Relaxed surfaces of AgAu8 (I4/mmm)

Miller indices refer to the conventional cell with roughly a = 8.9 Å, c = 4.1 Å. A slab's termination, or an adsorbate's site, needn't be the most stable one. Unless it was free, the lattice is the bulk crystal's, which may come from another functional.

A (411) slab (6 Ag and 48 Au atoms), relaxed in r2SCAN:
54
Lattice="8.7457 0 0 1.4318 9.5511 0 0 0 25.0745" pbc="T T F"
Au 1.465 2.225 7.411
Au 4.375 2.2 7.395
Au 7.256 2.232 7.397
Ag 1.428 9.398 7.771
Au 4.342 9.376 7.828
Au 7.264 9.386 7.832
Au 5.805 7.042 8.395
Au 2.885 7.051 8.407
Au 8.725 7.059 8.412
Au 1.437 4.682 8.915
Au 4.357 4.661 8.912
Au 7.262 4.676 8.927
Au 2.917 2.284 9.798
Ag 5.817 2.271 9.795
Au 8.725 2.293 9.783
Au 2.869 9.341 10.342
Au 8.729 9.349 10.339
Au 5.802 9.337 10.377
Au 1.429 6.87 10.945
Au 4.348 6.864 10.932
Au 7.264 6.874 10.955
Ag 2.891 4.48 11.573
Au 5.806 4.475 11.583
Au 8.725 4.489 11.609
Au 1.446 2.036 12.243
Au 4.35 2.036 12.244
Au 7.277 2.036 12.241
Au 1.418 9.086 12.832
Au 4.332 9.086 12.833
Au 7.259 9.086 12.831
Au 2.884 6.634 13.466
Au 5.804 6.647 13.492
Ag 8.719 6.642 13.502
Au 4.345 4.248 14.12
Au 1.435 4.252 14.129
Au 7.261 4.258 14.142
Au 2.88 1.773 14.735
Au 5.807 1.785 14.698
Au 8.74 1.781 14.732
Au 2.884 8.829 15.291
Au 8.692 8.838 15.276
Ag 5.792 8.852 15.279
Au 4.347 6.446 16.148
Au 1.427 6.44 16.159
Au 7.252 6.462 16.162
Au 2.884 4.064 16.662
Au 5.804 4.08 16.679
Au 8.724 4.072 16.667
Au 4.346 1.737 17.243
Au 7.267 1.746 17.247
Ag 1.436 1.724 17.303
Au 1.398 8.897 17.663
Au 4.353 8.89 17.677
Au 7.234 8.923 17.68

A (100) slab (6 Ag and 48 Au atoms), relaxed in r2SCAN:
54
Lattice="8.2601 0 0 0 8.7302 0 0 0 27.4953" pbc="T T F"
Ag 0.008 0 7.37
Au 0.003 2.928 7.505
Au 0.003 5.802 7.505
Au 2.079 1.446 8.631
Au 6.189 1.444 8.617
Au 2.154 4.365 8.597
Au 6.114 4.365 8.584
Au 2.079 7.284 8.631
Au 6.189 7.286 8.617
Au 4.139 0 9.892
Au 4.137 2.902 9.931
Au 4.137 5.828 9.931
Au 0.006 0 10.204
Au 0.011 2.914 10.272
Au 0.011 5.816 10.272
Ag 2.139 4.365 11.54
Ag 6.134 4.365 11.527
Au 2.138 1.454 11.57
Au 6.136 1.46 11.555
Au 2.138 7.276 11.57
Au 6.136 7.27 11.555
Au 4.148 0 13.019
Au 8.241 0 13.033
Au 4.14 2.916 12.997
Au 8.254 2.92 13.041
Au 4.14 5.814 12.997
Au 8.254 5.81 13.041
Au 2.071 1.445 14.454
Au 6.185 1.449 14.498
Au 2.084 4.365 14.463
Au 6.177 4.365 14.476
Au 2.071 7.285 14.454
Au 6.185 7.281 14.498
Au 4.189 2.905 15.94
Au 8.187 2.911 15.925
Au 4.189 5.825 15.94
Au 8.187 5.819 15.925
Ag 4.191 0 15.968
Ag 8.186 0 15.955
Au 2.054 1.451 17.223
Au 2.054 7.279 17.223
Au 2.059 4.365 17.292
Au 6.188 1.463 17.564
Au 6.186 4.365 17.603
Au 6.188 7.267 17.564
Au 4.211 0 18.911
Au 8.171 0 18.898
Au 4.136 2.921 18.878
Au 8.246 2.919 18.864
Au 4.136 5.809 18.878
Au 8.246 5.811 18.864
Au 2.062 1.437 19.99
Au 2.062 7.293 19.99
Ag 2.057 4.365 20.126

A (110) slab (3 Ag and 24 Au atoms), relaxed in r2SCAN:
27
Lattice="4.13 0 0 2.065 6.1732 0 0 0 30.8534" pbc="T T F"
Au 2.065 0 7.211
Au 4.13 2.055 7.224
Au 2.065 4.118 7.224
Ag 0 0 9.23
Au 2.065 2.05 9.249
Au 4.13 4.123 9.249
Au 2.065 0 11.293
Au 4.13 2.051 11.3
Au 2.065 4.123 11.3
Au 0 0 13.375
Au 2.065 2.055 13.371
Au 4.13 4.118 13.371
Ag 2.065 0 15.427
Au 4.13 2.047 15.427
Au 2.065 4.126 15.427
Au 0 0 17.478
Au 2.065 2.055 17.483
Au 4.13 4.118 17.483
Au 2.065 0 19.561
Au 4.13 2.051 19.553
Au 2.065 4.123 19.553
Ag 0 0 21.623
Au 2.065 2.05 21.605
Au 4.13 4.123 21.605
Au 2.065 0 23.642
Au 4.13 2.055 23.629
Au 2.065 4.118 23.629
